Relaxed point defects in NaBiS2 (Fd-3m)

Each is one defect in a periodic cell, named by the atoms that it adds and removes. Nearby atoms may have rearranged, and its site needn't be the most stable one. Unless it was free, the lattice is the bulk crystal's, which may come from another functional.

One Bi vacancy (Bi15Na16S32, net moment 1 μB), relaxed in r2SCAN:
63
Lattice="0 11.5074 0 -11.5074 0 0 -11.5074 11.5074 11.5074" pbc="T T T"
Na -11.46 0.04 0.027
Bi -5.808 0.049 0.012
Na -8.626 2.884 0.007
S -11.438 8.639 0.047
Bi -8.678 8.599 0.025
S -2.851 0.086 0.069
S -5.855 5.661 2.737
Na -2.992 5.812 2.737
S -11.611 5.827 2.834
Na -5.748 8.567 2.808
S -5.692 11.466 2.819
S -2.944 2.904 2.892
Bi -11.497 8.591 2.868
S -8.658 8.569 2.869
S -14.345 8.704 2.887
Na -8.615 11.498 2.905
Bi -2.881 11.516 2.85
Na -11.518 14.41 2.904
S -8.603 14.413 2.929
Bi -8.546 5.723 2.976
S -11.534 11.497 2.952
Bi -5.758 14.45 2.958
S -17.18 8.361 5.724
S -11.599 8.613 5.733
Na -5.762 11.586 5.747
S -5.798 14.36 5.673
Bi -8.477 14.507 5.742
Na -11.341 17.228 5.749
S -8.621 17.166 5.674
S -16.501 6.451 5.753
Na -8.66 8.528 5.788
Bi -14.323 8.711 5.764
S -14.371 11.351 5.759
S -8.676 11.43 5.819
Bi -11.414 11.551 5.763
Na -14.456 14.193 5.8
S -11.582 14.319 5.823
S -14.427 8.588 8.585
S -17.309 11.448 8.649
S -11.457 11.532 8.61
Bi -8.627 11.518 8.609
S -8.664 14.341 8.59
Na -17.274 14.413 8.581
Bi -11.504 14.409 8.606
S -11.533 17.197 8.65
Na -8.607 17.248 8.58
Na -11.511 20.124 8.645
Na -14.384 11.498 8.663
S -14.37 14.405 8.699
S -17.202 17.325 8.739
Bi -14.532 17.284 8.722
S -20.104 20.152 8.702
Bi -17.31 20.092 8.766
S -14.408 17.286 11.311
S -17.267 20.139 11.419
S -17.217 14.293 11.493
Bi -14.413 14.345 11.5
S -11.545 14.462 11.5
Bi -22.958 17.224 11.48
Na -17.332 17.213 11.494
S -20.243 17.301 11.495
Na -14.355 20.187 11.486
S -20.062 22.987 11.503
